Relaxed surfaces of Mg3Se2S (Cc)

Miller indices refer to the conventional cell with roughly a = 7.2 Å, b = 12.5 Å, c = 7.2 Å, beta = 109.4°. A slab's termination, or an adsorbate's site, needn't be the most stable one. Unless it was free, the lattice is the bulk crystal's, which may come from another functional.

A (010) slab (12 Mg, 4 S and 8 Se atoms), relaxed in r2SCAN+rVV10 with the first 8 atoms held:
24
Lattice="7.1381 0 0 -2.373 6.7372 0 0 0 24.7216" pbc="T T F"
S 3.618 2.577 11.341
Mg 5.949 3.373 11.292
Mg 3.623 0.123 11.371
Se -1.139 5.94 11.372
Mg 2.468 3.394 13.349
Se 0.044 2.58 13.398
Mg 0.085 0.026 13.508
Se 2.426 5.949 13.459
Se 3.539 2.645 7.126
Se -1.229 6.002 7.061
Mg 3.369 0.217 7.564
Mg 5.769 3.597 7.665
Mg 0.085 0.106 9.221
S 0.059 2.571 9.328
Mg 2.413 3.346 9.303
Se 2.46 5.92 9.326
Se 3.641 2.555 15.471
S -1.131 5.943 15.518
Mg -1.103 3.476 15.559
Mg 1.206 6.731 15.617
Mg 6.875 0.223 17.121
Mg 2.162 3.655 17.187
S 2.399 5.97 17.572
Se -0.039 2.634 17.714

A (010) slab (12 Mg, 4 S and 8 Se atoms), relaxed in r2SCAN+rVV10:
24
Lattice="7.1381 0 0 -2.373 6.7372 0 0 0 24.7821" pbc="T T F"
Se 0.013 2.607 7.07
S 2.441 5.934 7.156
Mg 6.919 0.183 7.57
Mg 2.218 3.626 7.608
Mg 1.33 6.727 9.144
Mg -1.028 3.34 9.276
Se -1.078 5.901 9.307
Se 3.677 2.535 9.357
S 0.101 2.541 11.341
Se 2.479 5.904 11.316
Mg 0.109 0.082 11.399
Mg 2.435 3.335 11.477
Mg -1.134 3.335 13.305
Mg 3.678 0.082 13.383
S 3.67 2.541 13.441
Se -1.09 5.904 13.466
Se 0.108 2.535 15.425
Mg 2.541 3.34 15.506
Se 2.491 5.901 15.475
Mg -2.239 6.727 15.638
Mg 3.35 0.183 17.213
Mg 5.787 3.626 17.175
S -1.128 5.934 17.626
Se 3.582 2.607 17.712

A (13-3) slab (30 Mg, 10 S and 20 Se atoms), relaxed in r2SCAN+rVV10 with the first 12 atoms held:
60
Lattice="12.3736 0 0 -4.1281 11.6705 0 0 0 22.7168" pbc="T T F"
Se 6.724 5.038 11.341
Mg 0.487 6.513 11.282
S 6.721 10.878 11.35
Mg 0.478 0.626 11.355
Mg 8.858 0.642 11.371
Mg 4.687 0.782 11.356
S -1.502 5.077 11.374
Se 2.61 5.068 11.364
Mg 8.851 6.469 11.365
Mg 4.68 6.573 11.434
Se -1.497 10.917 11.372
Se 2.601 10.894 11.357
Se -1.512 4.984 7.099
Se 2.628 4.964 7.067
Se -1.496 10.806 7.067
Se 2.582 10.805 7.065
S 6.716 4.971 7.207
S 6.738 10.819 7.242
Mg 0.512 0.315 7.592
Mg 8.838 0.296 7.607
Mg 4.67 0.432 7.64
Mg 8.728 6.143 7.598
Mg 0.565 6.242 7.619
Mg 4.725 6.167 7.616
Mg 2.672 3.598 9.22
Mg 6.675 3.589 9.188
Mg -1.443 9.44 9.22
Mg 2.526 9.43 9.21
Se 0.545 2.163 9.307
S 4.674 2.167 9.318
Se 8.803 2.163 9.304
Mg 10.862 3.698 9.297
S 0.538 7.974 9.304
Se 4.664 8.023 9.319
Se 8.81 7.998 9.305
Mg 6.743 9.519 9.274
Se 0.543 2.159 13.419
S 4.674 2.163 13.388
Se 8.805 2.173 13.426
Se 0.556 7.977 13.397
S 4.679 8.021 13.414
Se 8.786 8.002 13.42
Mg 6.676 9.47 13.415
Mg 2.673 3.592 13.502
Mg 6.668 3.596 13.504
Mg 10.868 3.701 13.45
Mg 2.66 9.434 13.508
Mg -1.502 9.492 13.537
Mg 4.642 0.384 15.027
Mg 0.583 0.307 15.128
Mg 0.525 6.128 15.107
Mg 8.822 6.146 15.127
Mg 4.681 6.282 15.094
Mg 8.805 0.362 15.175
S -1.516 5.006 15.479
S -1.487 10.89 15.502
Se 6.739 10.734 15.632
Se 2.646 4.963 15.652
Se 6.71 4.96 15.656
Se 2.575 10.808 15.653

A (101) slab (30 Mg, 10 S and 20 Se atoms), relaxed in r2SCAN+rVV10 with the first 12 atoms held:
60
Lattice="11.6555 0 0 0 12.3789 0 0 0 22.7016" pbc="T T F"
Mg 8.733 0.958 11.286
Mg 2.905 5.231 11.286
Se 10.205 7.228 11.347
Se 4.377 11.341 11.347
Mg 2.882 1.037 11.416
Se 4.369 3.125 11.352
Se 10.197 3.064 11.352
Mg 8.71 5.152 11.416
S 4.376 7.197 11.352
Mg 2.964 9.205 11.354
Mg 8.792 9.364 11.354
S 10.203 11.372 11.352
Se 4.47 3.068 7.053
Se 10.298 3.121 7.053
Se 4.457 7.221 7.089
Se 10.284 11.348 7.089
S 10.284 7.197 7.195
S 4.457 11.371 7.195
Mg 3.25 0.978 7.587
Mg 9.038 1.053 7.625
Mg 3.21 5.137 7.625
Mg 9.077 5.211 7.587
Mg 9.122 9.213 7.586
Mg 3.295 9.355 7.586
Mg 5.834 3.014 9.206
Mg 0.006 3.176 9.206
Mg 0.002 7.15 9.183
Mg 5.83 11.418 9.183
Se 1.419 1.042 9.314
S 7.287 1.022 9.292
Se 7.246 5.148 9.314
S 1.459 5.168 9.292
Mg 5.748 7.226 9.283
Se 1.439 9.269 9.292
Se 7.267 9.3 9.292
Mg 11.576 11.342 9.283
S 1.432 1.024 13.401
Se 7.271 1.039 13.394
Se 1.443 5.151 13.394
S 7.26 5.165 13.401
Mg 5.801 7.156 13.404
Se 1.435 9.295 13.412
Se 7.263 9.273 13.412
Mg 11.629 11.413 13.404
Mg 0.005 3.029 13.5
Mg 5.832 3.161 13.5
Mg 11.597 7.217 13.532
Mg 5.769 11.351 13.532
Mg 3.202 0.991 15.051
Mg 9.077 1.037 15.146
Mg 3.25 5.152 15.146
Mg 9.029 5.198 15.051
Mg 9.115 9.242 15.122
Mg 3.287 9.326 15.122
S 10.212 7.193 15.505
S 4.384 11.376 15.505
Se 4.465 3.053 15.65
Se 10.293 3.137 15.65
Se 4.523 7.228 15.615
Se 10.351 11.34 15.615

A (33-1) slab (30 Mg, 10 S and 20 Se atoms), relaxed in r2SCAN+rVV10 with the first 12 atoms held:
60
Lattice="7.146 0 0 -0.0143 20.1979 0 0 0 22.7002" pbc="T T F"
Mg 4.409 0.009 11.332
S 4.463 2.472 11.333
Mg 6.778 3.286 11.336
Se 6.839 5.842 11.325
Mg 2.127 6.649 11.285
Se 2.089 9.208 11.345
Mg 4.517 10.015 11.29
Se 4.48 12.574 11.352
Mg 6.909 13.385 11.416
Se 6.885 15.941 11.356
Mg 2.142 16.841 11.405
S 2.111 19.303 11.357
Se 4.372 2.591 7.073
Se 6.795 5.938 7.059
Se 2.074 9.229 7.067
Se 1.965 19.349 7.059
S 4.457 12.575 7.203
S 6.782 15.94 7.181
Mg 4.197 0.16 7.539
Mg 6.618 3.517 7.559
Mg 1.901 6.817 7.627
Mg 6.526 13.632 7.613
Mg 1.743 16.931 7.567
Mg 4.257 10.262 7.651
Mg 5.633 6.721 9.192
Mg 0.866 9.968 9.184
Mg 3.321 13.37 9.175
Mg 5.703 16.752 9.181
Se 0.954 2.463 9.304
Mg 3.362 3.366 9.284
S 3.331 5.834 9.306
S 5.674 9.186 9.287
Se 0.909 12.527 9.285
Se 3.287 15.928 9.288
Se 5.667 19.314 9.288
Mg 0.967 20.094 9.285
Se 0.934 2.445 13.385
Mg 3.364 3.27 13.42
Se 3.319 5.829 13.4
Se 5.702 9.223 13.423
S 0.928 12.571 13.417
S 3.283 15.92 13.379
Se 5.663 19.286 13.368
Mg 0.96 20.079 13.425
Mg 5.73 6.666 13.52
Mg 0.955 10.109 13.505
Mg 3.235 13.451 13.468
Mg 5.616 16.719 13.487
Mg 6.646 3.578 15.126
Mg 1.782 6.943 15.067
Mg 4.125 10.247 15.1
Mg 6.596 13.541 15.063
Mg 1.857 16.902 15.061
Mg 4.251 0.147 15.152
S 6.858 5.9 15.508
S 2.024 9.257 15.494
Se 4.43 2.573 15.63
Se 4.341 12.66 15.627
Se 6.779 15.949 15.62
Se 2.025 19.317 15.61

A (010) slab (18 Mg, 6 S and 12 Se atoms), relaxed in r2SCAN+rVV10 with the first 15 atoms held:
36
Lattice="7.1381 0 0 -2.373 6.7372 0 0 0 30.911" pbc="T T F"
Mg 3.623 0.123 11.371
Se -1.139 5.94 11.372
Mg 2.468 3.394 13.349
Se 0.044 2.58 13.398
Mg 0.085 0.026 13.508
Se 2.426 5.949 13.459
Se 3.617 2.572 15.486
Mg -1.132 3.492 15.486
S -1.137 5.945 15.516
Mg 3.567 0.004 15.565
Mg 7.136 0.004 17.482
S 2.432 5.945 17.531
Se 0.048 2.572 17.562
Mg 2.437 3.492 17.561
Mg 3.654 0.026 19.539
Se 3.525 2.649 7.112
Se -1.237 6.001 7.064
Mg 3.36 0.223 7.563
Mg 5.75 3.599 7.676
Mg 0.08 0.11 9.223
S 0.043 2.574 9.337
Mg 2.393 3.352 9.284
Se 2.454 5.924 9.322
S 3.603 2.582 11.315
Mg 5.943 3.366 11.319
Se -1.16 5.966 19.623
Se 3.595 2.588 19.665
Mg -1.112 3.401 19.673
S 0.032 2.592 21.702
Se 2.44 5.932 21.67
Mg 0.061 0.128 21.776
Mg 2.368 3.372 21.819
Mg 5.663 3.611 23.302
Mg 3.329 0.297 23.382
S 3.568 2.612 23.768
Se -1.242 6.015 23.923

A (13-3) slab (48 Mg, 16 S and 32 Se atoms), relaxed in r2SCAN+rVV10 with the first 41 atoms held:
96
Lattice="12.3736 0 0 -4.1281 11.6705 0 0 0 28.9005" pbc="T T F"
Mg 0.478 0.626 11.355
Mg 8.858 0.642 11.371
Mg 4.687 0.782 11.356
S -1.502 5.077 11.374
Se 2.61 5.068 11.364
Mg 8.851 6.469 11.365
Mg 4.68 6.573 11.434
Se -1.497 10.917 11.372
Se 2.601 10.894 11.357
Mg 6.676 9.432 13.344
Se 0.544 2.142 13.418
S 4.664 2.126 13.411
Se 8.82 2.165 13.433
Mg 6.667 3.544 13.416
Mg 2.673 3.561 13.432
Mg 10.875 3.7 13.417
Se 0.539 7.957 13.403
S 4.686 7.995 13.435
Se 8.798 7.986 13.425
Mg 2.666 9.388 13.426
Mg -1.505 9.492 13.496
Mg 4.619 0.68 15.405
Mg 0.609 0.636 15.487
S -1.521 5.044 15.472
Se 2.635 5.083 15.495
Se 6.733 5.06 15.48
Mg 0.482 6.463 15.478
Mg 8.862 6.479 15.493
Mg 4.69 6.619 15.478
S -1.499 10.914 15.496
Se 2.613 10.905 15.486
Se 6.727 10.875 15.464
Mg 8.812 0.74 15.557
Se 4.67 2.123 17.525
Se 0.556 2.153 17.547
Mg 6.797 3.554 17.549
Mg 10.807 3.598 17.466
Se 0.548 7.979 17.541
S 4.667 7.963 17.533
Mg 6.67 9.381 17.539
Mg -1.495 9.537 17.539
Se -1.51 4.984 7.104
Se 2.628 4.966 7.068
Se -1.496 10.798 7.073
Se 2.58 10.804 7.064
S 6.714 4.974 7.195
S 6.738 10.818 7.232
Mg 0.513 0.311 7.592
Mg 8.839 0.292 7.605
Mg 4.668 0.429 7.643
Mg 8.728 6.14 7.596
Mg 0.567 6.241 7.636
Mg 4.725 6.167 7.618
Mg 2.671 3.6 9.219
Mg 6.676 3.588 9.172
Mg -1.442 9.431 9.224
Mg 2.523 9.431 9.21
Se 0.546 2.16 9.306
S 4.674 2.167 9.319
Se 8.802 2.159 9.302
Mg 10.862 3.694 9.298
S 0.541 7.97 9.323
Se 4.663 8.025 9.322
Se 8.807 7.994 9.304
Mg 6.743 9.519 9.264
Se 6.723 5.029 11.326
Mg 0.486 6.516 11.317
S 6.721 10.869 11.341
Mg 2.675 9.396 17.525
S 8.817 2.153 17.567
Mg 2.625 3.661 17.585
Se 8.824 7.986 17.574
Mg 8.811 0.781 19.644
Se -1.497 5.06 19.58
S 2.623 5.1 19.579
Se 6.733 5.083 19.606
Mg 4.62 6.547 19.594
S -1.51 10.915 19.571
Se 2.624 10.92 19.593
Se 6.737 10.916 19.598
Mg 0.621 0.681 19.689
Mg 4.616 0.672 19.681
Mg 0.609 6.518 19.691
Mg 8.818 6.572 19.741
Mg -1.54 9.137 21.212
Mg 6.766 3.225 21.31
Mg 10.846 3.209 21.289
Mg 2.628 3.363 21.262
Mg 2.622 9.113 21.347
Mg 6.774 9.061 21.306
S 8.804 2.09 21.669
S 8.832 7.977 21.699
Se 0.594 2.049 21.838
Se 4.653 2.038 21.832
Se 4.685 7.817 21.807
Se 0.521 7.89 21.836

A (101) slab (48 Mg, 16 S and 32 Se atoms), relaxed in r2SCAN+rVV10 with the first 44 atoms held:
96
Lattice="11.6555 0 0 0 12.3789 0 0 0 28.8906" pbc="T T F"
Se 10.205 7.228 11.347
Se 4.377 11.341 11.347
Mg 2.882 1.037 11.416
Se 4.369 3.125 11.352
Se 10.197 3.064 11.352
Mg 8.71 5.152 11.416
S 4.376 7.197 11.352
Mg 2.964 9.205 11.354
Mg 8.792 9.364 11.354
S 10.203 11.372 11.352
Mg 5.817 7.148 13.349
Mg 11.645 11.421 13.349
S 1.46 1.007 13.415
Se 7.29 1.038 13.41
Mg 0.049 3.015 13.417
Mg 5.876 3.174 13.417
Se 1.462 5.151 13.41
S 7.288 5.182 13.415
Se 1.453 9.315 13.415
Se 7.281 9.254 13.415
Mg 11.622 7.227 13.479
Mg 5.795 11.342 13.479
Mg 2.902 0.958 15.412
Mg 8.73 5.231 15.412
Mg 8.707 1.037 15.542
Se 4.366 3.064 15.478
Se 10.194 3.125 15.478
Mg 2.879 5.152 15.542
Se 4.374 7.228 15.473
S 10.2 7.197 15.478
Mg 8.789 9.205 15.48
Mg 2.961 9.364 15.48
Se 10.202 11.341 15.473
S 4.373 11.372 15.478
Se 1.459 1.038 17.536
S 7.285 1.007 17.541
Mg 5.873 3.015 17.543
Mg 0.046 3.174 17.543
S 1.457 5.182 17.541
Se 7.287 5.151 17.536
Mg 11.642 7.148 17.475
Se 1.45 9.254 17.541
Se 7.278 9.315 17.541
Mg 5.814 11.421 17.475
Se 4.469 3.069 7.056
Se 10.296 3.121 7.056
Se 4.454 7.218 7.092
Se 10.281 11.35 7.092
S 10.288 7.195 7.2
S 4.46 11.373 7.2
Mg 3.25 0.978 7.591
Mg 9.038 1.055 7.643
Mg 3.21 5.135 7.643
Mg 9.078 5.212 7.591
Mg 9.126 9.212 7.589
Mg 3.298 9.357 7.589
Mg 5.833 3.012 9.207
Mg 0.005 3.178 9.207
Mg 0.008 7.148 9.186
Mg 5.835 11.42 9.186
Se 1.417 1.043 9.318
S 7.29 1.024 9.314
Se 7.245 5.147 9.318
S 1.463 5.166 9.314
Mg 5.747 7.226 9.283
Se 1.441 9.27 9.292
Se 7.268 9.298 9.292
Mg 11.575 11.342 9.283
Mg 8.731 0.96 11.317
Mg 2.903 5.229 11.317
Mg 5.785 7.229 17.575
Mg 11.613 11.34 17.575
Mg 8.71 0.965 19.594
Se 4.345 3.107 19.601
Se 10.173 3.083 19.601
Mg 2.882 5.225 19.594
S 4.341 7.215 19.569
Se 10.18 7.23 19.581
Se 4.353 11.338 19.581
S 10.169 11.353 19.569
Mg 2.854 1.028 19.72
Mg 8.682 5.162 19.72
Mg 2.91 9.217 19.689
Mg 8.738 9.351 19.689
Mg 6.11 7.182 21.221
Mg 0.283 11.387 21.221
Mg 0.371 3.053 21.309
Mg 6.198 3.137 21.309
Mg 0.33 7.227 21.334
Mg 6.158 11.341 21.334
S 1.464 1.001 21.688
S 7.292 5.189 21.688
Se 7.434 1.038 21.803
Se 1.606 5.152 21.803
Se 7.371 9.24 21.837
Se 1.544 9.328 21.837

A (33-1) slab (48 Mg, 16 S and 32 Se atoms), relaxed in r2SCAN+rVV10 with the first 39 atoms held:
96
Lattice="7.146 0 0 -0.0143 20.1979 0 0 0 28.887" pbc="T T F"
Se 2.089 9.208 11.345
Se 4.48 12.574 11.352
Mg 6.909 13.385 11.416
Se 6.885 15.941 11.356
Mg 2.142 16.841 11.405
S 2.111 19.303 11.357
Mg 0.927 20.117 13.347
Se 0.904 2.478 13.407
Mg 3.331 3.285 13.353
Se 3.295 5.844 13.414
Se 5.7 9.211 13.418
S 0.926 12.573 13.419
Mg 3.209 13.477 13.394
S 3.263 15.94 13.395
Mg 5.579 16.754 13.399
Se 5.64 19.31 13.387
Mg 5.724 6.655 13.478
Mg 0.956 10.111 13.467
Se 4.455 12.58 15.449
Mg 6.888 13.386 15.409
Mg 2.132 16.753 15.415
Se 4.515 2.481 15.48
Mg 6.917 3.381 15.529
S 6.886 5.843 15.481
Mg 2.024 6.747 15.456
S 2.078 9.21 15.457
Mg 4.394 10.023 15.461
Se 6.851 15.945 15.47
Se 2.095 19.312 15.476
Mg 4.524 20.122 15.54
Mg 0.839 0.017 17.518
S 0.893 2.479 17.52
Mg 3.209 3.293 17.523
Se 3.27 5.85 17.512
Mg 5.703 6.656 17.471
Se 5.665 9.215 17.532
Mg 0.947 10.023 17.477
Se 0.91 12.582 17.538
Se 3.315 15.949 17.542
Se 4.362 2.59 7.066
Se 6.781 5.94 7.053
Se 2.067 9.236 7.072
Se 1.964 19.353 7.067
S 4.455 12.583 7.2
S 6.781 15.947 7.183
Mg 4.195 0.165 7.56
Mg 6.603 3.523 7.575
Mg 1.88 6.826 7.637
Mg 6.525 13.638 7.614
Mg 1.744 16.935 7.573
Mg 4.25 10.271 7.657
Mg 5.61 6.734 9.175
Mg 0.86 9.974 9.188
Mg 3.324 13.37 9.176
Mg 5.704 16.758 9.184
Se 0.936 2.468 9.325
Mg 3.339 3.377 9.264
S 3.311 5.843 9.315
S 5.668 9.195 9.291
Se 0.909 12.533 9.285
Se 3.289 15.929 9.292
Se 5.661 19.32 9.317
Mg 0.962 20.098 9.288
S 4.443 2.488 11.309
Se 6.822 5.853 11.298
Mg 2.121 6.648 11.312
Mg 4.524 10.01 11.312
Mg 4.402 0.026 11.364
Mg 6.765 3.293 11.366
Mg 3.341 13.395 17.571
Mg 5.723 16.855 17.564
S 5.677 19.32 17.571
Se 4.51 2.458 19.573
Mg 6.943 3.277 19.608
Se 6.897 5.838 19.584
Se 2.134 9.23 19.606
S 4.499 12.578 19.582
Mg 6.803 13.466 19.648
S 6.854 15.934 19.55
Se 2.088 19.297 19.56
Mg 4.53 20.091 19.635
Mg 2.164 6.673 19.707
Mg 4.534 10.118 19.692
Mg 2.04 16.73 19.669
Mg 3.022 13.552 21.227
Mg 5.43 16.914 21.235
Mg 0.675 0.155 21.344
Mg 3.077 3.589 21.315
Mg 5.361 6.952 21.253
Mg 0.556 10.259 21.281
S 3.29 5.91 21.697
S 5.602 9.265 21.68
Se 0.86 2.583 21.82
Se 0.769 12.672 21.802
Se 3.209 15.956 21.797
Se 5.599 19.323 21.815

A (010) slab (18 Mg, 6 S and 12 Se atoms), relaxed in r2SCAN+rVV10 with the first 14 atoms held:
36
Lattice="7.1381 0 0 -2.373 6.7372 0 0 0 30.9716" pbc="T T F"
Mg 2.38 3.373 11.433
Mg 5.949 3.373 13.349
Mg 3.623 0.123 13.428
S 3.618 2.577 13.398
Se -1.139 5.94 13.429
Mg 2.468 3.394 15.406
Se 0.044 2.58 15.455
Se 2.426 5.949 15.516
Mg 0.085 0.026 15.565
Se 3.617 2.572 17.542
Mg -1.132 3.492 17.543
Mg 3.567 0.004 17.622
S -1.137 5.945 17.573
Mg 7.136 0.004 19.539
Se -0.048 2.651 7.072
S 2.378 5.98 7.156
Mg 6.858 0.226 7.561
Mg 2.162 3.669 7.586
Mg 3.645 0.027 9.151
Se 3.624 2.575 9.328
Mg -1.082 3.383 9.284
Se -1.14 5.945 9.299
Se 2.411 5.948 11.334
Mg 0.038 0.131 11.38
S 0.038 2.588 11.356
Se 0.029 2.579 19.637
Mg 2.421 3.499 19.591
S 2.42 5.957 19.616
Se -1.132 5.943 21.643
Mg 3.674 0.015 21.688
Se 3.615 2.576 21.673
Mg -1.111 3.395 21.82
Mg 6.917 0.301 23.385
Mg 2.103 3.594 23.411
S -0.005 2.612 23.816
Se 2.335 6.02 23.9
